Relaxed structures: Cu(111) on Ti-ended Ti2SnC(0001) (211 MAX structure)

The metal film is strained to fit the substrate, and the learned potential PET-MAD placed it. DFT then relaxed the substrate's upper half and the film's two nearest planes, with the rest of the film rigid.

The substrate's slab alone (18 C, 18 Sn and 36 Ti atoms), relaxed in r2SCAN+rVV10:
72
Lattice="6.3122 5.4666 0 -4.7342 8.1998 0 0 0 31.1056" pbc="T T F"
Sn 0.005 1.819 5.5
Sn -1.573 4.552 5.5
Sn 1.583 4.552 5.5
Sn 4.739 4.552 5.5
Sn -3.151 7.286 5.5
Sn 0.005 7.286 5.5
Sn 3.161 7.286 5.5
Sn -1.573 10.019 5.5
Sn 1.583 10.019 5.5
Ti 0 3.644 7.999
Ti 3.156 3.644 7.999
Ti -1.578 6.378 7.999
Ti 1.578 6.378 7.999
Ti 4.734 6.378 7.999
Ti -3.156 9.111 7.999
Ti 0 9.111 7.999
Ti 3.156 9.111 7.999
Ti 1.578 11.844 7.999
C 0 0 9.098
C -1.578 2.733 9.098
C 1.578 2.733 9.098
C -3.156 5.467 9.098
C 0 5.467 9.098
C 3.156 5.467 9.098
C -1.578 8.2 9.098
C 1.578 8.2 9.098
C 0 10.933 9.098
Ti 0 1.822 10.214
Ti -1.578 4.556 10.214
Ti 1.578 4.556 10.214
Ti 4.734 4.556 10.214
Ti -3.156 7.289 10.214
Ti 0 7.289 10.214
Ti 3.156 7.289 10.214
Ti -1.578 10.022 10.214
Ti 1.578 10.022 10.214
Sn 0 3.644 12.525
Sn 3.156 3.644 12.525
Sn -1.578 6.378 12.525
Sn 1.578 6.378 12.525
Sn 4.734 6.378 12.525
Sn -3.156 9.111 12.525
Sn 0 9.111 12.525
Sn 3.156 9.111 12.525
Sn 1.578 11.844 12.525
Ti 0 1.822 14.841
Ti -1.578 4.555 14.841
Ti 1.578 4.555 14.841
Ti 4.734 4.555 14.841
Ti -3.156 7.288 14.841
Ti 0 7.288 14.841
Ti 3.156 7.288 14.841
Ti -1.578 10.022 14.841
Ti 1.578 10.022 14.841
C 0 0 15.992
C -1.578 2.733 15.992
C 1.578 2.733 15.992
C -3.156 5.466 15.992
C 0 5.466 15.992
C 3.156 5.466 15.992
C -1.578 8.2 15.992
C 1.578 8.2 15.992
C 0 10.933 15.992
Ti 0 3.644 17.037
Ti 3.156 3.644 17.037
Ti -1.578 6.378 17.037
Ti 1.578 6.378 17.037
Ti 4.734 6.378 17.037
Ti -3.156 9.111 17.037
Ti 0 9.111 17.037
Ti 3.156 9.111 17.037
Ti 1.578 11.844 17.037

The strained film alone (56 Cu atoms), relaxed in r2SCAN+rVV10:
56
Lattice="6.3122 5.4666 0 -4.7342 8.1998 0 0 0 31.1056" pbc="T T F"
Cu -0.643 1.201 19.374
Cu 1.837 1.591 19.374
Cu 0.034 3.544 19.374
Cu 2.513 3.934 19.374
Cu 4.993 4.325 19.374
Cu -1.77 5.496 19.374
Cu 0.71 5.886 19.374
Cu 3.19 6.277 19.374
Cu -3.573 7.448 19.374
Cu -1.094 7.839 19.374
Cu 1.386 8.229 19.374
Cu 3.866 8.62 19.374
Cu -0.417 10.182 19.374
Cu 2.062 10.572 19.374
Cu 0.53 2.178 21.397
Cu -1.274 4.13 21.397
Cu 1.206 4.52 21.397
Cu 3.686 4.911 21.397
Cu -3.077 6.082 21.397
Cu -0.597 6.473 21.397
Cu 1.882 6.863 21.397
Cu 4.362 7.254 21.397
Cu -2.401 8.425 21.397
Cu 0.079 8.816 21.397
Cu 2.559 9.206 21.397
Cu -1.725 10.768 21.397
Cu 0.755 11.158 21.397
Cu 1.431 13.501 21.397
Cu -0.786 2.762 23.433
Cu 1.694 3.152 23.433
Cu -2.589 4.714 23.433
Cu -0.109 5.104 23.433
Cu 2.371 5.495 23.433
Cu 4.85 5.885 23.433
Cu -1.913 7.057 23.433
Cu 0.567 7.447 23.433
Cu 3.047 7.838 23.433
Cu -3.716 9.009 23.433
Cu -1.236 9.399 23.433
Cu 1.243 9.79 23.433
Cu -0.56 11.742 23.433
Cu 1.92 12.133 23.433
Cu -0.41 1.33 25.489
Cu 0.267 3.673 25.489
Cu 2.746 4.063 25.489
Cu -1.537 5.625 25.489
Cu 0.943 6.015 25.489
Cu 3.423 6.406 25.489
Cu -3.34 7.577 25.489
Cu -0.861 7.968 25.489
Cu 1.619 8.358 25.489
Cu 4.099 8.749 25.489
Cu -2.664 9.92 25.489
Cu -0.184 10.311 25.489
Cu 2.296 10.701 25.489
Cu 0.492 12.653 25.489
